Relaxed point defects in CdPtO3 (R-3)

Each is one defect in a periodic cell, named by the atoms that it adds and removes. Nearby atoms may have rearranged, and its site needn't be the most stable one. Unless it was free, the lattice is the bulk crystal's, which may come from another functional.

One O vacancy (Cd16O47Pt16), relaxed in r2SCAN:
79
Lattice="5.3809 9.32 0 0 -18.64 0 0 6.2133 -9.9274" pbc="T T T"
Cd 2.707 4.639 -9.506
Cd 0.012 -9.318 -9.438
Cd 2.721 -4.644 -9.43
Cd 0.024 0 -9.415
O 0.714 -4.735 -8.56
O 0.951 1.785 -8.554
O 3.775 2.972 -8.566
O 3.636 6.388 -8.555
O 1.08 -11.027 -8.53
O 0.945 -7.554 -8.535
O 3.767 -6.349 -8.526
O 3.656 -2.909 -8.456
O 1.112 -1.688 -8.525
O 3.413 -0.068 -8.507
O 0.764 4.595 -8.5
O 3.402 9.247 -8.542
Pt 2.704 -7.785 -7.521
Pt 0.017 -3.111 -7.534
Pt 2.709 1.582 -7.528
Pt 0.139 -12.417 -7.441
Pt 0.001 -6.204 -7.362
Pt 2.73 -1.549 -7.314
Pt 0.029 3.114 -7.343
Pt 2.666 7.684 -7.342
O 1.814 3.003 -6.363
O 4.614 4.753 -6.377
O 2.002 -9.28 -6.341
O 1.761 -6.439 -6.333
O 4.757 -4.596 -6.274
O 1.633 -2.969 -6.322
O 4.505 -1.763 -6.279
O 2.012 0.106 -6.328
O 4.331 1.711 -6.347
O 4.453 7.518 -6.327
O 4.339 11.004 -6.339
Cd 2.457 5.124 -5.881
Cd 2.716 -4.667 -5.487
Cd 0.006 -0.028 -5.459
Cd 0.001 -9.276 -5.439
Cd 2.695 -7.762 -4.477
Cd 2.677 1.654 -4.502
Cd 5.346 6.167 -4.471
Cd 5.323 -3.128 -4.403
O 3.305 6.141 -3.692
O 1.065 -14.146 -3.643
O 0.919 -10.664 -3.616
O 3.746 -9.453 -3.595
O 0.706 -7.844 -3.567
O 3.616 -5.991 -3.584
O 1.054 -4.814 -3.578
O 3.324 -3.178 -3.605
O 0.894 -1.349 -3.587
O 3.725 -0.098 -3.58
O 0.684 1.477 -3.588
O 3.674 3.324 -3.594
Pt 2.674 -10.879 -2.599
Pt 5.377 -6.208 -2.578
Pt 2.661 -1.54 -2.586
Pt 0.003 -6.221 -2.549
Pt 2.687 4.655 -2.468
Pt 2.677 -4.658 -2.393
Pt 5.37 -0.004 -2.4
Pt 5.365 9.324 -2.397
O 1.977 -12.365 -1.437
O 1.758 -9.553 -1.383
O 4.689 -7.679 -1.364
O 1.641 -6.079 -1.352
O 4.451 -4.857 -1.389
O 1.967 -3.024 -1.392
O 4.303 -1.429 -1.406
O 1.745 -0.201 -1.381
O 4.705 1.614 -1.354
O 1.64 3.249 -1.405
O 4.429 4.456 -1.401
O 4.296 7.895 -1.389
Cd 0.022 -12.42 -0.492
Cd 2.691 -7.784 -0.466
Cd 2.699 1.565 -0.499
Cd 5.36 6.202 -0.48
